Relaxed point defects in HgMo7N28Si14 (P-6)

Each is one defect in a periodic cell, named by the atoms that it adds and removes. Nearby atoms may have rearranged, and its site needn't be the most stable one. Unless it was free, the lattice is the bulk crystal's, which may come from another functional.

N in place of one Mo atom (Hg3Mo20N85Si42, charge -4, atomic moments summing to 0.8 μB), loosely relaxed in r2SCAN+rVV10:
150
Lattice="0 0 13.04 11.4683 6.6212 0 0 13.2425 0" pbc="T T T"
Mo 4.439 3.8 0.037
Mo 1.661 4.704 -0.001
Mo 6.571 5.697 0.021
Mo 3.835 6.627 0.012
Mo 1.097 7.553 0.003
Mo 8.746 7.569 0.002
Mo 6.02 8.524 0.005
Mo 8.204 10.399 -0.001
Mo 10.385 12.28 0
Mo 7.617 13.247 0.009
Mo 9.832 15.118 0.006
Mo 7.138 16.105 0.049
Mo 9.283 17.981 0.007
N 0.552 1.563 1.231
N 2.756 3.414 1.242
N 0.02 4.4 1.249
N 1.637 9.136 1.246
N 9.301 9.14 1.25
N 3.825 11.034 1.24
N 1.067 11.964 1.245
N 6.047 12.902 1.24
N 3.167 13.841 1.228
N 7.681 4.457 1.289
N 4.936 5.398 1.28
N 2.193 6.292 1.25
N 9.832 6.309 1.255
N 7.116 7.27 1.266
N 4.378 8.206 1.251
N 6.565 10.094 1.25
N 8.751 11.969 1.25
N 10.934 13.857 1.251
N 8.207 14.803 1.262
N 5.589 15.974 1.343
N 10.372 16.704 1.254
Si 6.011 12.94 2.902
Si 3.293 13.872 2.899
Si 0.567 1.564 2.963
Si 2.756 3.444 2.961
Si 0.016 4.404 2.975
Si 7.645 4.426 3.018
Si 4.941 5.362 3.011
Si 2.198 6.298 2.974
Si 9.837 6.309 2.982
Si 7.114 7.267 2.994
Si 4.382 8.213 2.974
Si 1.644 9.148 2.968
Si 9.296 9.148 2.976
Si 6.566 10.11 2.974
Si 3.834 11.053 2.954
Si 1.099 11.986 2.967
Si 8.736 11.978 2.973
Si 10.928 13.866 2.975
Si 8.188 14.815 2.98
Si 5.483 15.78 2.982
Si 10.374 16.707 2.977
N 1.107 3.145 3.478
N 3.286 5.037 3.479
N 0.559 5.985 3.486
N 8.207 6.011 3.516
N 5.472 6.958 3.499
N 2.738 7.882 3.475
N 10.389 7.886 3.475
N 0.006 8.824 3.485
N 7.661 8.84 3.495
N 4.923 9.783 3.485
N 2.189 10.718 3.479
N 9.848 10.719 3.488
N 7.115 11.666 3.512
N 4.374 12.616 3.467
N 1.637 13.551 3.502
N 9.298 13.554 3.486
N 6.567 14.504 3.503
N 3.835 15.442 3.491
N 8.744 16.395 3.503
N 10.922 18.282 3.485
N 6.027 4.139 3.6
Hg 3.821 6.608 6.522
Hg 11.363 6.589 6.502
Hg 7.651 13.263 6.512
N 1.092 3.136 9.549
N 8.179 5.977 9.548
N 10.362 7.869 9.548
N 7.646 8.813 9.548
N 2.175 10.705 9.549
N 7.109 11.642 9.516
N 4.366 12.587 9.526
N 1.593 13.531 9.467
N 3.806 15.42 9.543
N 10.898 18.265 9.546
N 5.999 4.076 9.582
N 3.281 5.03 9.57
N 0.55 5.979 9.557
N 5.46 6.922 9.568
N 2.73 7.871 9.569
N 4.916 9.757 9.551
N 9.835 10.708 9.551
N 9.282 13.547 9.569
N 6.549 14.49 9.564
N 11.462 15.436 9.559
N 8.727 16.381 9.559
Si 0.543 1.55 10.048
Si 3.246 13.827 10.048
Si 5.441 15.727 10.042
Si 2.731 3.443 10.082
Si 0.003 4.397 10.063
Si 4.916 5.346 10.092
Si 2.187 6.291 10.075
Si 9.818 6.292 10.057
Si 7.1 7.245 10.069
Si 4.372 8.193 10.076
Si 1.634 9.137 10.073
Si 9.281 9.135 10.062
Si 6.557 10.088 10.066
Si 3.823 11.029 10.069
Si 1.076 11.969 10.052
Si 8.726 11.966 10.072
Si 6 12.902 10.123
Si 10.917 13.859 10.073
Si 8.179 14.804 10.095
Si 10.362 16.695 10.072
Si 7.641 17.641 10.082
N 3.073 13.76 11.705
N 0.535 1.561 11.776
N 2.748 3.455 11.791
N 0.018 4.402 11.787
N 7.649 4.427 11.8
N 4.933 5.378 11.813
N 2.196 6.292 11.799
N 9.819 6.302 11.782
N 7.109 7.258 11.793
N 4.378 8.195 11.798
N 1.634 9.131 11.793
N 9.293 9.137 11.786
N 6.564 10.086 11.788
N 3.825 11.022 11.782
N 1.049 11.951 11.775
N 8.747 11.97 11.793
N 6.049 12.885 11.779
N 10.931 13.857 11.795
N 8.193 14.82 11.805
N 5.439 15.774 11.801
N 10.363 16.701 11.794
N 4.648 14.983 12.595
Mo 2.215 1.812 13.02
Mo 3.282 9.462 13.038
Mo 10.936 9.45 13.032
Mo 0.534 10.391 13.038
Mo 5.461 11.39 13.033
Mo 2.718 12.278 13.02
Mo 11.455 19.853 13.031

N in place of one Si atom (Hg3Mo21N85Si41, charge +1), loosely relaxed in r2SCAN+rVV10:
150
Lattice="0 0 13.04 11.4683 6.6212 0 0 13.2425 0" pbc="T T T"
Mo 2.176 1.888 0.034
Mo 4.359 3.78 0.015
Mo 1.637 4.723 0.023
Mo 3.823 6.616 0.006
Mo 1.092 7.555 0.006
Mo 6.01 8.505 0
Mo 3.28 9.449 0
Mo 10.927 9.448 0.033
Mo 8.192 10.398 0.004
Mo 5.46 11.341 0.007
Mo 10.377 12.286 0.016
Mo 7.637 13.231 0.009
Mo 4.906 14.184 0.006
Mo 7.087 16.07 0.004
N 4.925 5.363 1.244
N 9.823 6.28 1.204
N 7.113 7.246 1.234
N 4.374 8.197 1.245
N 1.638 9.142 1.24
N 9.288 9.132 1.23
N 3.817 11.031 1.244
N 1.082 11.954 1.207
N 3.266 13.866 1.235
N 10.916 13.872 1.244
N 8.18 14.812 1.245
N 10.366 16.695 1.229
N 7.642 17.653 1.238
N 0.53 1.53 1.329
N 2.724 3.474 1.273
N 0.005 4.415 1.273
N 2.187 6.309 1.255
N 6.563 10.078 1.251
N 8.733 11.974 1.254
N 5.989 12.921 1.256
N 5.451 15.765 1.252
N 0.451 1.308 2.736
Si 9.855 6.256 2.931
Si 9.391 9.161 2.948
Si 1.044 11.954 2.934
Si 2.693 3.513 3.04
Si 0.051 4.423 3.041
Si 4.934 5.386 2.984
Si 2.192 6.326 3.001
Si 7.138 7.268 2.97
Si 4.385 8.217 2.985
Si 1.635 9.152 2.983
Si 6.589 10.088 2.993
Si 3.817 11.055 2.982
Si 8.738 11.98 2.994
Si 5.966 12.939 2.997
Si 3.199 13.949 2.954
Si 10.919 13.878 2.986
Si 8.172 14.809 2.986
Si 5.442 15.778 2.994
Si 10.358 16.677 2.968
Si 7.65 17.656 2.982
N 10.594 7.832 3.29
N 1.433 13.647 3.293
N 3.803 2.231 3.482
N 6.015 4.112 3.476
N 3.315 5.096 3.478
N 0.55 6.042 3.485
N 8.229 6.001 3.463
N 5.5 6.966 3.463
N 2.744 7.915 3.473
N 7.737 8.824 3.466
N 4.932 9.797 3.476
N 9.849 10.731 3.482
N 2.169 10.751 3.469
N 7.085 11.678 3.478
N 4.289 12.657 3.474
N 9.278 13.562 3.471
N 6.532 14.51 3.478
N 11.466 15.455 3.471
N 8.727 16.385 3.472
N 10.907 18.246 3.451
N 1.149 3.319 3.638
Hg 0.035 0.241 6.416
Hg 3.822 6.622 6.518
Hg 7.659 13.254 6.527
N 1.087 3.141 9.587
N 5.999 4.09 9.565
N 3.27 5.032 9.585
N 0.544 5.978 9.579
N 8.187 5.98 9.555
N 5.459 6.926 9.572
N 2.728 7.87 9.575
N 10.376 7.875 9.575
N 7.647 8.821 9.568
N 4.914 9.764 9.565
N 2.183 10.707 9.559
N 9.829 10.715 9.574
N 7.096 11.659 9.58
N 4.363 12.605 9.57
N 9.281 13.55 9.579
N 1.633 13.551 9.575
N 6.544 14.497 9.578
N 3.815 15.443 9.574
N 11.466 15.435 9.563
N 8.731 16.383 9.56
N 10.919 18.272 9.554
Si 9.826 6.293 10.04
Si 1.089 11.968 10.042
Si 10.371 16.696 10.045
Si 7.639 17.646 10.048
Si 0.543 1.567 10.078
Si 2.724 3.458 10.075
Si 4.91 5.35 10.062
Si 2.181 6.295 10.069
Si 7.099 7.243 10.051
Si 4.368 8.189 10.059
Si 1.636 9.132 10.054
Si 9.284 9.138 10.06
Si 6.551 10.081 10.061
Si 3.821 11.025 10.053
Si 11.465 11.026 10.074
Si 8.735 11.973 10.067
Si 6.001 12.92 10.065
Si 3.272 13.867 10.062
Si 10.92 13.861 10.063
Si 8.185 14.809 10.061
Si 5.452 15.758 10.063
N 0.544 1.564 11.825
N 2.72 3.458 11.817
N -0.001 4.399 11.817
N 4.91 5.352 11.801
N 2.182 6.296 11.809
N 9.827 6.287 11.779
N 7.099 7.246 11.791
N 4.37 8.19 11.798
N 1.639 9.129 11.795
N 9.292 9.139 11.8
N 6.555 10.083 11.8
N 3.824 11.027 11.794
N 1.089 11.962 11.782
N 8.737 11.973 11.806
N 5.998 12.92 11.805
N 3.265 13.872 11.802
N 10.92 13.858 11.803
N 8.18 14.807 11.8
N 5.447 15.76 11.804
N 10.368 16.69 11.786
N 7.635 17.642 11.79
Mo 6.551 5.668 13.035
Mo 8.739 7.559 13.023
Mo 0.543 10.383 13.026
Mo 2.731 12.287 13.029
Mo 9.82 15.12 13.037
Mo 9.271 17.953 13.024
Mo 11.458 19.827 13.031

N in place of one Si atom (Hg3Mo21N85Si41, charge -1), loosely relaxed in r2SCAN+rVV10:
150
Lattice="0 0 13.04 11.4683 6.6212 0 0 13.2425 0" pbc="T T T"
Mo 2.167 1.87 0.049
Mo 4.349 3.773 0.026
Mo 1.637 4.714 0.043
Mo 3.822 6.605 0.009
Mo 1.086 7.551 0.006
Mo 6.008 8.5 0
Mo 3.279 9.442 -0.001
Mo 10.928 9.431 0.047
Mo 8.2 10.391 0.009
Mo 5.46 11.33 0.008
Mo 10.379 12.27 0.027
Mo 7.634 13.224 0.01
Mo 4.902 14.176 0.013
Mo 7.084 16.06 -0.001
N 4.934 5.361 1.246
N 9.82 6.249 1.199
N 7.114 7.241 1.236
N 1.635 9.134 1.243
N 9.291 9.125 1.242
N 3.818 11.023 1.249
N 1.071 11.928 1.203
N 3.264 13.859 1.249
N 10.909 13.872 1.244
N 8.178 14.806 1.245
N 10.361 16.687 1.222
N 7.642 17.641 1.237
N 0.497 1.422 1.31
N 2.713 3.462 1.303
N 0.013 4.399 1.302
N 2.187 6.31 1.266
N 4.375 8.191 1.25
N 6.565 10.069 1.257
N 8.732 11.968 1.261
N 5.989 12.912 1.26
N 5.45 15.758 1.259
N 0.441 1.262 2.714
Si 9.858 6.268 2.92
Si 1.053 11.962 2.925
Si 4.948 5.395 2.981
Si 2.194 6.327 3.015
Si 7.151 7.272 2.97
Si 4.39 8.219 2.987
Si 1.637 9.154 2.98
Si 9.421 9.153 2.968
Si 6.599 10.086 2.995
Si 3.816 11.058 2.985
Si 8.75 11.978 2.998
Si 5.964 12.939 2.999
Si 10.918 13.895 2.98
Si 3.176 13.954 2.976
Si 8.171 14.811 2.98
Si 5.433 15.78 2.997
Si 10.361 16.692 2.957
Si 7.652 17.656 2.974
Si 2.677 3.533 3.092
Si 0.083 4.431 3.092
N 10.563 7.816 3.306
N 1.449 13.617 3.306
N 10.908 18.25 3.449
N 3.806 2.236 3.499
N 6.02 4.113 3.477
N 3.347 5.124 3.485
N 8.226 5.993 3.46
N 0.547 6.086 3.492
N 5.513 6.975 3.467
N 2.751 7.923 3.48
N 7.746 8.828 3.472
N 4.939 9.8 3.481
N 2.173 10.743 3.469
N 9.855 10.741 3.496
N 7.089 11.681 3.483
N 4.293 12.657 3.481
N 9.276 13.569 3.473
N 6.532 14.512 3.481
N 11.464 15.47 3.47
N 8.729 16.386 3.469
N 1.194 3.445 3.767
Hg 0.566 1.7 6.276
Hg 3.803 6.562 6.507
Hg 7.654 13.237 6.519
N 8.18 5.968 9.536
N 2.186 10.691 9.543
N 8.726 16.371 9.544
N 10.917 18.26 9.535
N 1.086 3.135 9.595
N 5.991 4.077 9.557
N 3.267 5.018 9.589
N 0.542 5.965 9.58
N 5.457 6.914 9.568
N 2.728 7.854 9.57
N 10.372 7.864 9.568
N 7.646 8.812 9.564
N 4.915 9.752 9.561
N 9.829 10.704 9.579
N 7.095 11.65 9.579
N 4.361 12.594 9.568
N 1.632 13.537 9.57
N 9.278 13.538 9.573
N 6.538 14.487 9.574
N 3.808 15.432 9.578
N 11.465 15.421 9.551
Si 9.822 6.281 10.032
Si 1.089 11.954 10.037
Si 10.368 16.684 10.037
Si 7.633 17.635 10.042
Si 0.54 1.555 10.074
Si 2.72 3.446 10.095
Si 4.906 5.338 10.07
Si 2.179 6.282 10.081
Si 7.097 7.232 10.053
Si 4.366 8.176 10.064
Si 1.636 9.118 10.052
Si 9.285 9.125 10.069
Si 6.552 10.07 10.067
Si 3.819 11.013 10.057
Si 11.465 11.014 10.093
Si 8.736 11.962 10.076
Si 5.997 12.909 10.072
Si 10.919 13.85 10.068
Si 3.266 13.854 10.073
Si 8.181 14.799 10.06
Si 5.445 15.748 10.071
N 0.542 1.554 11.815
N 2.714 3.446 11.831
N 0.003 4.388 11.83
N 4.907 5.342 11.802
N 2.179 6.285 11.812
N 9.809 6.273 11.759
N 7.099 7.239 11.784
N 4.369 8.181 11.795
N 1.641 9.116 11.784
N 9.294 9.128 11.802
N 6.559 10.074 11.799
N 3.824 11.017 11.791
N 1.097 11.939 11.765
N 8.74 11.964 11.808
N 5.995 12.911 11.804
N 10.918 13.844 11.799
N 3.263 13.862 11.806
N 8.175 14.795 11.791
N 5.438 15.753 11.804
N 10.364 16.677 11.767
N 7.626 17.631 11.774
Mo 6.556 5.661 13.03
Mo 8.743 7.543 13.025
Mo 0.538 10.367 13.014
Mo 2.723 12.275 13.034
Mo 9.816 15.109 13.029
Mo 9.264 17.938 13.01
Mo 11.451 19.808 13

N in place of one Si atom (Hg3Mo21N85Si41, charge -3), loosely relaxed in r2SCAN+rVV10:
150
Lattice="0 0 13.04 11.4683 6.6212 0 0 13.2425 0" pbc="T T T"
Mo 4.343 3.766 0.026
Mo 1.626 4.702 0.032
Mo 3.813 6.606 0.006
Mo 10.89 9.435 0.023
Mo 3.269 9.452 0.007
Mo 0.546 10.4 0.008
Mo 5.451 11.344 0.003
Mo 2.711 12.292 0.036
Mo 10.376 12.284 0
Mo 4.886 14.179 0.036
Mo 2.139 1.864 0.08
N 4.922 5.354 1.244
N 9.798 6.261 1.174
N 7.098 7.246 1.226
N 4.368 8.188 1.246
N 1.63 9.119 1.236
N 9.239 9.155 1.214
N 6.55 10.082 1.239
N 8.735 11.983 1.228
N 6.025 12.921 1.235
N 10.914 13.873 1.232
N 8.192 14.816 1.228
N 10.368 16.707 1.235
N 7.637 17.642 1.227
N 0.327 1.438 1.291
N 2.712 3.451 1.299
N 2.18 6.294 1.255
N 3.824 11.027 1.26
N 11.459 11.022 1.272
N 1.069 12.004 1.26
N 3.245 13.855 1.335
N 5.458 15.759 1.259
N 0.157 0.982 2.593
Si 9.896 6.318 2.916
Si 9.319 9.181 2.947
Si 4.939 5.365 2.983
Si 2.194 6.288 3.003
Si 7.143 7.256 2.966
Si 4.383 8.201 2.986
Si 1.652 9.154 2.979
Si 6.567 10.089 2.981
Si 3.805 11.056 3.022
Si 8.776 11.984 2.963
Si 6.057 12.917 2.969
Si 10.938 13.89 2.97
Si 8.209 14.832 2.963
Si 5.458 15.764 2.999
Si 10.406 16.739 2.983
Si 7.667 17.663 2.967
Si 2.68 3.448 3.084
Si 0.074 4.383 3.056
Si 1.101 12.18 3.075
Si 3.275 13.835 3.157
N 10.353 7.901 3.338
N 8.222 5.987 3.435
N 2.179 10.69 3.444
N 6.036 4.103 3.473
N 3.332 5.07 3.481
N 0.545 6.044 3.475
N 5.5 6.947 3.464
N 2.746 7.877 3.469
N 0.005 8.837 3.463
N 7.674 8.836 3.465
N 4.934 9.769 3.481
N 9.846 10.746 3.465
N 7.149 11.658 3.459
N 4.492 12.578 3.482
N 9.295 13.572 3.452
N 6.585 14.507 3.46
N 3.862 15.458 3.523
N 8.755 16.399 3.46
N 10.916 18.286 3.494
N 1.16 3.334 3.671
N 1.987 13.261 3.962
Hg 0.728 1.582 6.056
Hg 3.782 6.541 6.479
Hg 7.618 13.236 6.475
N 8.164 5.974 9.517
N 7.626 8.818 9.54
N 2.176 10.7 9.549
N 11.459 15.434 9.547
N 8.724 16.384 9.539
N 10.913 18.27 9.537
N 1.078 3.141 9.582
N 5.982 4.079 9.553
N 3.255 5.017 9.585
N 0.533 5.974 9.562
N 5.438 6.918 9.557
N 2.713 7.861 9.567
N 10.359 7.871 9.552
N 4.896 9.761 9.557
N 9.818 10.712 9.552
N 7.081 11.658 9.562
N 4.348 12.604 9.58
N 1.627 13.542 9.584
N 9.273 13.55 9.551
N 6.533 14.495 9.566
N 3.799 15.431 9.59
Si 9.81 6.289 10.022
Si 7.081 7.238 10.042
Si 9.269 9.132 10.048
Si 10.366 16.698 10.049
Si 7.625 17.643 10.042
Si 0.529 1.562 10.068
Si 2.707 3.444 10.104
Si 4.894 5.34 10.071
Si 2.168 6.285 10.078
Si 4.351 8.183 10.066
Si 1.627 9.13 10.065
Si 6.536 10.078 10.058
Si 3.805 11.023 10.076
Si 11.455 11.019 10.078
Si 1.082 11.964 10.059
Si 8.726 11.972 10.055
Si 5.987 12.919 10.075
Si 3.253 13.859 10.106
Si 10.913 13.86 10.059
Si 8.177 14.81 10.053
Si 5.436 15.75 10.081
N 9.778 6.275 11.738
N 0.525 1.565 11.803
N 2.703 3.432 11.835
N 4.895 5.338 11.796
N 2.175 6.281 11.803
N 7.076 7.241 11.768
N 4.354 8.186 11.791
N 1.634 9.132 11.791
N 9.264 9.139 11.772
N 6.536 10.083 11.782
N 3.809 11.031 11.803
N 11.462 11.018 11.806
N 1.106 11.946 11.781
N 8.734 11.981 11.778
N 5.984 12.927 11.799
N 3.246 13.866 11.838
N 10.919 13.861 11.784
N 8.182 14.813 11.777
N 5.429 15.749 11.807
N 10.377 16.694 11.774
N 7.618 17.637 11.768
Mo 6.541 5.663 13.026
Mo 1.086 7.551 13.038
Mo 8.715 7.551 13.005
Mo 5.994 8.503 13.032
Mo 8.179 10.408 13.019
Mo 7.639 13.24 13.025
Mo 9.826 15.128 13.026
Mo 7.083 16.066 13.031
Mo 9.262 17.947 13.008
Mo 11.423 19.819 12.964

N in place of one Si atom (Hg3Mo21N85Si41, charge -5), loosely relaxed in r2SCAN+rVV10:
150
Lattice="0 0 13.04 11.4683 6.6212 0 0 13.2425 0" pbc="T T T"
Mo 4.369 3.791 0
Mo 6.009 8.518 0.002
Mo 3.281 9.475 0.016
Mo 0.556 10.423 0.015
Mo 5.445 11.371 0.038
Mo 7.635 13.239 0.013
Mo 7.089 16.077 0.023
Mo 2.712 12.33 0.062
Mo 4.89 14.221 0.067
N 0.543 1.586 1.182
N 2.73 3.481 1.19
N 0.02 4.398 1.224
N 4.933 5.364 1.231
N 2.184 6.318 1.209
N 9.839 6.297 1.223
N 7.111 7.25 1.239
N 4.374 8.189 1.24
N 1.641 9.138 1.241
N 9.276 9.151 1.219
N 8.757 11.973 1.231
N 10.936 13.859 1.221
N 8.203 14.806 1.241
N 10.376 16.679 1.218
N 7.681 17.663 1.227
N 6.554 10.09 1.256
N 3.817 11.045 1.294
N 1.094 12.008 1.321
N 6.002 12.935 1.29
N 3.096 14.089 1.284
N 5.446 15.778 1.331
N 2.703 14.536 2.452
Si 0.875 1.411 2.999
Si 2.868 3.126 3.016
Si 0.09 4.315 2.98
Si 4.925 5.302 2.994
Si 2.223 6.245 2.951
Si 9.908 6.314 2.984
Si 7.132 7.238 2.984
Si 4.39 8.164 2.982
Si 1.664 9.12 2.98
Si 9.338 9.108 2.965
Si 6.56 10.084 3.006
Si 8.781 11.94 2.97
Si 10.958 13.817 2.958
Si 8.196 14.779 2.977
Si 10.375 16.645 2.952
Si 7.718 17.671 2.966
Si 3.854 11.079 3.081
Si 1.086 11.97 3.145
Si 5.952 12.901 3.07
Si 5.472 15.785 3.167
N 3.291 5.03 3.398
N 0.576 5.944 3.443
N 2.742 7.844 3.45
N 10.417 7.886 3.395
N 9.884 10.692 3.449
N 10.856 18.175 3.445
N 1.152 3.097 3.492
N 6.138 4.164 3.465
N 8.25 6.001 3.461
N 5.491 6.911 3.462
N 0.016 8.773 3.451
N 7.674 8.818 3.467
N 4.935 9.705 3.486
N 2.194 10.652 3.508
N 7.173 11.637 3.473
N 9.322 13.526 3.453
N 6.609 14.475 3.506
N 8.752 16.348 3.456
N 4.507 12.45 3.672
N 4.102 2.619 4.023
N 1.202 13.344 4.007
Hg 11.277 6.681 6.292
Hg 3.786 6.337 6.369
Hg 7.376 13.176 6.429
N 1.088 3.164 9.512
N 3.282 5.067 9.512
N 0.547 6 9.525
N 8.179 5.993 9.545
N 5.457 6.951 9.549
N 2.73 7.903 9.545
N 10.348 7.892 9.523
N 0.004 8.836 9.543
N 7.627 8.842 9.545
N 9.82 10.731 9.536
N 3.825 2.211 9.552
N 6.003 4.1 9.553
N 4.906 9.792 9.563
N 2.186 10.735 9.564
N 7.088 11.677 9.577
N 4.368 12.619 9.572
N 1.64 13.563 9.555
N 9.281 13.566 9.551
N 6.546 14.509 9.579
N 8.737 16.397 9.552
N 10.924 18.289 9.563
Si 0.529 1.583 10.016
Si 2.73 3.485 10.023
Si 2.188 6.318 10.039
Si 9.825 6.314 10.043
Si 9.272 9.151 10.049
Si 11.466 11.041 10.043
Si 10.925 13.879 10.05
Si 7.641 4.416 10.065
Si 4.913 5.369 10.055
Si 7.094 7.26 10.06
Si 4.366 8.212 10.065
Si 1.641 9.16 10.068
Si 6.542 10.101 10.08
Si 3.818 11.053 10.1
Si 1.091 11.995 10.08
Si 8.732 11.989 10.065
Si 5.996 12.937 10.105
Si 3.273 13.883 10.087
Si 8.186 14.823 10.073
Si 5.453 15.771 10.09
Si 10.378 16.717 10.063
N 0.479 1.574 11.724
N 2.754 3.541 11.727
N 0 4.418 11.76
N 4.926 5.37 11.776
N 2.195 6.326 11.758
N 9.825 6.304 11.768
N 7.099 7.258 11.78
N 4.373 8.216 11.786
N 1.647 9.167 11.788
N 9.262 9.15 11.768
N 6.536 10.104 11.8
N 3.82 11.059 11.822
N 1.099 11.992 11.803
N 8.731 11.986 11.784
N 5.987 12.938 11.825
N 3.279 13.882 11.802
N 10.928 13.872 11.768
N 8.178 14.815 11.793
N 5.457 15.769 11.811
N 10.391 16.703 11.781
N 7.645 17.646 11.784
Mo 2.135 1.958 12.896
Mo 0.001 0.009 13.029
Mo 1.653 4.743 13.012
Mo 6.562 5.676 13.03
Mo 3.83 6.629 13.024
Mo 1.101 7.574 13.017
Mo 8.74 7.568 13.026
Mo 10.911 9.452 13.014
Mo 8.183 10.409 13.032
Mo 10.385 12.291 13.022
Mo 9.831 15.121 13.022
Mo 9.296 17.965 13.02

N in place of one Si atom (Hg3Mo21N85Si41, charge -2, atomic moments summing to 0.8 μB), loosely relaxed in r2SCAN+rVV10:
150
Lattice="0 0 13.04 11.4683 6.6212 0 0 13.2425 0" pbc="T T T"
Mo 4.347 3.767 0.023
Mo 1.629 4.705 0.028
Mo 3.813 6.606 0.005
Mo 1.089 7.554 0
Mo 3.273 9.449 0.006
Mo 10.893 9.448 0.014
Mo 0.545 10.395 0.007
Mo 5.452 11.342 0.004
Mo 2.717 12.29 0.029
Mo 10.374 12.289 0.001
Mo 4.893 14.179 0.031
Mo 2.151 1.863 0.074
N 4.922 5.353 1.243
N 9.793 6.259 1.189
N 7.102 7.245 1.227
N 4.37 8.187 1.245
N 1.633 9.125 1.24
N 9.248 9.153 1.211
N 6.553 10.081 1.242
N 8.734 11.98 1.232
N 6.02 12.919 1.239
N 10.916 13.873 1.235
N 8.191 14.815 1.232
N 10.368 16.703 1.237
N 7.638 17.641 1.232
N 0.38 1.49 1.305
N 2.718 3.452 1.29
N 2.181 6.295 1.254
N 3.824 11.025 1.258
N 11.457 11.029 1.265
N 1.076 11.99 1.258
N 3.254 13.856 1.316
N 5.458 15.759 1.257
N 0.093 0.929 2.552
Si 9.87 6.279 2.93
Si 9.322 9.194 2.935
Si 0.073 4.384 3.049
Si 4.933 5.361 2.983
Si 2.194 6.288 3.001
Si 7.136 7.253 2.965
Si 4.383 8.197 2.984
Si 1.651 9.148 2.981
Si 6.572 10.086 2.982
Si 3.817 11.047 3.012
Si 8.768 11.985 2.968
Si 6.04 12.917 2.976
Si 10.937 13.882 2.973
Si 8.203 14.825 2.967
Si 5.455 15.762 2.998
Si 10.399 16.72 2.982
Si 7.659 17.653 2.971
Si 2.676 3.447 3.074
Si 1.111 12.111 3.055
Si 3.268 13.849 3.116
N 10.387 7.891 3.308
N 8.215 5.983 3.448
N 6.03 4.099 3.474
N 3.324 5.064 3.477
N 0.547 6.037 3.476
N 5.497 6.943 3.463
N 2.747 7.878 3.47
N 0.006 8.832 3.467
N 7.688 8.829 3.462
N 4.936 9.767 3.48
N 2.185 10.693 3.454
N 9.846 10.744 3.467
N 7.138 11.658 3.462
N 4.458 12.585 3.484
N 9.293 13.568 3.456
N 6.576 14.504 3.463
N 3.853 15.455 3.512
N 8.75 16.394 3.464
N 10.921 18.272 3.488
N 1.145 3.302 3.637
N 1.889 13.35 3.843
Hg 0.649 1.677 6.12
Hg 3.782 6.542 6.492
Hg 7.625 13.235 6.491
N 8.171 5.976 9.53
N 7.63 8.819 9.547
N 8.727 16.384 9.545
N 10.915 18.272 9.545
N 1.08 3.141 9.586
N 5.986 4.081 9.557
N 3.259 5.019 9.588
N 0.536 5.975 9.564
N 5.443 6.919 9.562
N 2.717 7.863 9.57
N 10.363 7.871 9.56
N 4.899 9.762 9.559
N 2.176 10.704 9.556
N 9.82 10.713 9.555
N 7.083 11.659 9.565
N 4.351 12.605 9.581
N 1.628 13.545 9.587
N 9.275 13.55 9.556
N 6.536 14.496 9.569
N 3.803 15.433 9.587
N 11.461 15.435 9.551
Si 9.814 6.291 10.031
Si 7.086 7.239 10.046
Si 9.273 9.134 10.048
Si 7.629 17.643 10.044
Si 0.531 1.564 10.072
Si 2.711 3.447 10.099
Si 4.898 5.342 10.07
Si 2.171 6.287 10.076
Si 4.355 8.184 10.065
Si 1.629 9.131 10.065
Si 6.538 10.079 10.057
Si 3.808 11.024 10.073
Si 11.457 11.021 10.073
Si 1.083 11.966 10.06
Si 8.728 11.973 10.056
Si 5.99 12.919 10.073
Si 3.257 13.862 10.097
Si 10.915 13.861 10.059
Si 8.18 14.81 10.055
Si 5.44 15.752 10.077
Si 10.368 16.698 10.05
N 0.53 1.564 11.811
N 2.707 3.432 11.833
N 4.899 5.341 11.798
N 2.175 6.284 11.804
N 9.798 6.277 11.754
N 7.083 7.242 11.775
N 4.358 8.185 11.793
N 1.636 9.133 11.793
N 9.269 9.141 11.776
N 6.538 10.083 11.784
N 3.811 11.03 11.803
N 11.463 11.023 11.805
N 1.094 11.958 11.788
N 8.734 11.979 11.782
N 5.988 12.925 11.801
N 3.25 13.87 11.833
N 10.921 13.862 11.786
N 8.183 14.812 11.781
N 5.434 15.75 11.806
N 10.376 16.695 11.779
N 7.623 17.637 11.773
Mo 6.545 5.662 13.029
Mo 8.726 7.552 13.009
Mo 5.997 8.506 13.033
Mo 8.178 10.406 13.022
Mo 7.641 13.239 13.029
Mo 9.826 15.125 13.029
Mo 7.084 16.065 13.034
Mo 9.263 17.947 13.013
Mo 11.434 19.827 12.998
